Relaxed surfaces of ZrSc8N9 (I4/mmm)

Miller indices refer to the conventional cell with roughly a = 9.6 Å, c = 4.5 Å. A slab's termination, or an adsorbate's site, needn't be the most stable one. Unless it was free, the lattice is the bulk crystal's, which may come from another functional.

A (110) slab (18 N, 16 Sc and 2 Zr atoms), relaxed in r2SCAN with the first 18 atoms held:
36
Lattice="4.5054 0 0 2.2527 6.7581 0 0 0 26.2769" pbc="T T F"
N 0 0 6.262
Zr 2.253 0 6.342
N 2.253 2.232 6.272
Sc 4.505 2.27 6.335
Sc 2.253 4.488 6.335
N 4.505 4.526 6.272
N 2.253 0 8.443
Sc 0 0 8.542
Sc 2.253 2.272 8.534
N 4.505 2.255 8.481
N 2.253 4.503 8.481
Sc 4.505 4.486 8.534
Sc 2.253 0 10.737
Sc 4.505 2.267 10.741
Sc 2.253 4.491 10.741
N 0 0 10.769
N 2.253 2.253 10.755
N 4.505 4.505 10.755
Zr 0 0 12.996
N 2.253 0 13.005
N 4.505 2.241 13.003
Sc 2.253 2.269 13.003
N 2.253 4.517 13.003
Sc 4.505 4.489 13.003
N 0 0 15.254
Sc 2.253 0 15.274
N 2.253 2.254 15.269
Sc 4.505 2.266 15.272
Sc 2.253 4.492 15.272
N 4.505 4.504 15.269
Sc 0 0 17.445
Sc 2.253 2.251 17.445
Sc 4.505 4.507 17.445
N 2.253 0 17.457
N 4.505 2.249 17.457
N 2.253 4.509 17.457

A (110) slab (18 N, 16 Sc and 2 Zr atoms), relaxed in r2SCAN with the first 18 atoms held:
36
Lattice="4.5054 0 0 2.2527 6.7581 0 0 0 26.2769" pbc="T T F"
Sc 0 0 6.327
N 2.253 0 6.315
N 4.505 2.249 6.314
Sc 2.253 2.251 6.327
N 2.253 4.509 6.314
Sc 4.505 4.507 6.327
N 0 0 8.518
Sc 2.253 0 8.499
N 2.253 2.254 8.504
Sc 4.505 2.267 8.501
Sc 2.253 4.492 8.501
N 4.505 4.504 8.504
Zr 0 0 10.769
N 2.253 0 10.769
N 4.505 2.239 10.769
Sc 2.253 2.271 10.769
N 2.253 4.519 10.769
Sc 4.505 4.487 10.769
N 0 0 13.019
Sc 2.253 0 13.019
N 2.253 2.252 13.028
Sc 4.505 2.262 13.019
Sc 2.253 4.497 13.019
N 4.505 4.506 13.028
Sc 0 0 15.23
Sc 2.253 2.272 15.236
Sc 4.505 4.486 15.236
N 2.253 0 15.335
N 4.505 2.255 15.293
N 2.253 4.503 15.293
Zr 2.253 0 17.431
Sc 4.505 2.271 17.436
Sc 2.253 4.488 17.436
N 0 0 17.511
N 2.253 2.231 17.501
N 4.505 4.527 17.501

A (110) slab with O added as an adsorbate (36 N, 1 O, 32 Sc and 4 Zr atoms), relaxed in r2SCAN with the first 36 atoms held:
73
Lattice="2.2527 6.7581 0 -9.0107 0 0 0 0 26.2769" pbc="T T F"
N -6.758 0 6.315
Sc -4.505 0 6.327
N -2.253 0 6.315
Sc 0 0 6.327
N -4.505 2.249 6.314
N 0 2.249 6.314
Sc -6.758 2.251 6.327
Sc -2.253 2.251 6.327
N -6.758 4.509 6.314
Sc -4.505 4.507 6.327
N -2.253 4.509 6.314
Sc 0 4.507 6.327
Sc -6.758 0 8.499
N -4.505 0 8.518
Sc -2.253 0 8.499
N 0 0 8.518
N -6.758 2.254 8.504
Sc -4.505 2.267 8.501
N -2.253 2.254 8.504
Sc 0 2.267 8.501
Sc -6.758 4.492 8.501
N -4.505 4.504 8.504
Sc -2.253 4.492 8.501
N 0 4.504 8.504
N -6.758 0 10.769
Zr -4.505 0 10.769
N -2.253 0 10.769
Zr 0 0 10.769
N -4.505 2.239 10.769
N 0 2.239 10.769
Sc -6.758 2.271 10.769
Sc -2.253 2.271 10.769
N -6.758 4.519 10.769
Sc -4.505 4.487 10.769
N -2.253 4.519 10.769
Sc 0 4.487 10.769
Sc -6.758 0 13.037
Sc -2.253 0 13.05
N -0.012 0.003 12.991
N -6.759 2.266 13.003
Sc -4.511 2.274 13.045
N -2.252 2.252 13.027
Sc 0.005 2.264 13.038
Sc -6.753 4.484 13.045
N -4.504 4.492 13.003
Sc -2.257 4.494 13.038
N -0.001 4.506 13.027
N -2.241 6.755 12.991
N -6.758 0 15.167
Sc -4.569 0.002 15.295
N -2.253 0 15.325
Sc -6.752 2.218 15.297
N -4.511 2.242 15.287
Sc -2.26 2.269 15.263
N 0.005 2.253 15.292
N -6.753 4.516 15.287
Sc -4.511 4.54 15.297
N -2.258 4.504 15.292
Sc 0.007 4.489 15.263
Sc -6.694 6.755 15.295
Zr -2.253 0 17.448
N -0.055 0.009 17.483
N -2.248 2.234 17.472
N -6.764 2.292 17.469
Sc -4.514 2.285 17.478
Sc 0.009 2.268 17.473
Sc -6.749 4.473 17.478
N -4.499 4.465 17.469
Sc -2.262 4.49 17.473
N -0.005 4.523 17.472
N -2.198 6.749 17.483
Zr -6.758 0 17.984
O -4.507 6.757 19.764

A (110) slab with O added as an adsorbate (36 N, 1 O, 32 Sc and 4 Zr atoms), relaxed in r2SCAN with the first 36 atoms held:
73
Lattice="2.2527 6.7581 0 -9.0107 0 0 0 0 26.2769" pbc="T T F"
N -6.758 0 6.315
Sc -4.505 0 6.327
N -2.253 0 6.315
Sc 0 0 6.327
N -4.505 2.249 6.314
N 0 2.249 6.314
Sc -6.758 2.251 6.327
Sc -2.253 2.251 6.327
N -6.758 4.509 6.314
Sc -4.505 4.507 6.327
N -2.253 4.509 6.314
Sc 0 4.507 6.327
Sc -6.758 0 8.499
N -4.505 0 8.518
Sc -2.253 0 8.499
N 0 0 8.518
N -6.758 2.254 8.504
Sc -4.505 2.267 8.501
N -2.253 2.254 8.504
Sc 0 2.267 8.501
Sc -6.758 4.492 8.501
N -4.505 4.504 8.504
Sc -2.253 4.492 8.501
N 0 4.504 8.504
N -6.758 0 10.769
Zr -4.505 0 10.769
N -2.253 0 10.769
Zr 0 0 10.769
N -4.505 2.239 10.769
N 0 2.239 10.769
Sc -6.758 2.271 10.769
Sc -2.253 2.271 10.769
N -6.758 4.519 10.769
Sc -4.505 4.487 10.769
N -2.253 4.519 10.769
Sc 0 4.487 10.769
Sc -6.761 0.004 13.049
N -0.007 0.009 12.986
N -2.252 2.249 13.026
N -6.759 2.251 13.018
Sc -4.515 2.268 13.042
Sc 0.01 2.268 13.039
Sc -6.754 4.485 13.045
N -4.501 4.497 12.991
Sc -2.253 4.493 13.041
N 0.004 4.511 13.015
N -2.257 6.753 13
Sc -0.001 6.755 13.042
Sc -2.255 2.274 15.24
N -6.746 4.511 15.248
N -4.52 2.221 15.272
Sc -6.756 2.267 15.323
N 0.016 2.284 15.284
Sc -4.535 4.514 15.274
N -2.234 4.5 15.264
Sc 0.045 4.492 15.277
Sc -6.718 6.741 15.271
N -4.517 6.752 15.285
Sc -2.309 6.751 15.28
N -0.022 6.757 15.308
N -0.114 0.101 17.349
N -4.414 4.392 17.341
Zr -2.245 0.003 17.425
Sc -4.508 2.262 17.446
Sc -2.262 4.474 17.431
N -2.253 2.229 17.469
Sc 0.008 2.29 17.454
N 0.017 4.55 17.511
N -2.27 6.729 17.515
N -6.76 2.225 17.569
Sc -6.638 4.585 17.795
Zr -4.572 6.696 17.778
O -5.531 5.748 19.169

A (110) slab (36 N, 32 Sc and 4 Zr atoms), relaxed in r2SCAN with the first 36 atoms held:
72
Lattice="2.2527 6.7581 0 -9.0107 0 0 0 0 26.2769" pbc="T T F"
N -6.758 0 6.315
Sc -4.505 0 6.327
N -2.253 0 6.315
Sc 0 0 6.327
N -4.505 2.249 6.314
N 0 2.249 6.314
Sc -6.758 2.251 6.327
Sc -2.253 2.251 6.327
N -6.758 4.509 6.314
Sc -4.505 4.507 6.327
N -2.253 4.509 6.314
Sc 0 4.507 6.327
Sc -6.758 0 8.499
N -4.505 0 8.518
Sc -2.253 0 8.499
N 0 0 8.518
N -6.758 2.254 8.504
Sc -4.505 2.267 8.501
N -2.253 2.254 8.504
Sc 0 2.267 8.501
Sc -6.758 4.492 8.501
N -4.505 4.504 8.504
Sc -2.253 4.492 8.501
N 0 4.504 8.504
N -6.758 0 10.769
Zr -4.505 0 10.769
N -2.253 0 10.769
Zr 0 0 10.769
N -4.505 2.239 10.769
N 0 2.239 10.769
Sc -6.758 2.271 10.769
Sc -2.253 2.271 10.769
N -6.758 4.519 10.769
Sc -4.505 4.487 10.769
N -2.253 4.519 10.769
Sc 0 4.487 10.769
Sc -6.758 0 13.019
N -4.505 0 13.017
Sc -2.253 0 13.019
N 0 0 13.017
N -6.758 2.251 13.027
Sc -4.505 2.263 13.018
N -2.253 2.251 13.027
Sc 0 2.263 13.018
Sc -6.758 4.495 13.018
N -4.505 4.507 13.027
Sc -2.253 4.495 13.018
N 0 4.507 13.027
Sc -4.506 0 15.228
Sc 0 0 15.228
Sc -6.758 2.273 15.234
Sc -2.253 2.273 15.234
Sc -4.506 4.485 15.234
Sc 0 4.485 15.234
N -6.758 0 15.335
N -2.253 0 15.335
N -4.506 2.255 15.294
N 0 2.255 15.294
N -6.758 4.503 15.294
N -2.253 4.503 15.294
Zr -6.758 0 17.433
Zr -2.253 0 17.432
Sc -4.506 2.272 17.437
Sc 0 2.271 17.437
Sc -6.758 4.486 17.437
Sc -2.253 4.486 17.436
N -4.505 0 17.509
N 0 0 17.509
N -6.758 2.231 17.503
N -2.253 2.231 17.502
N -4.505 4.527 17.503
N 0 4.527 17.502
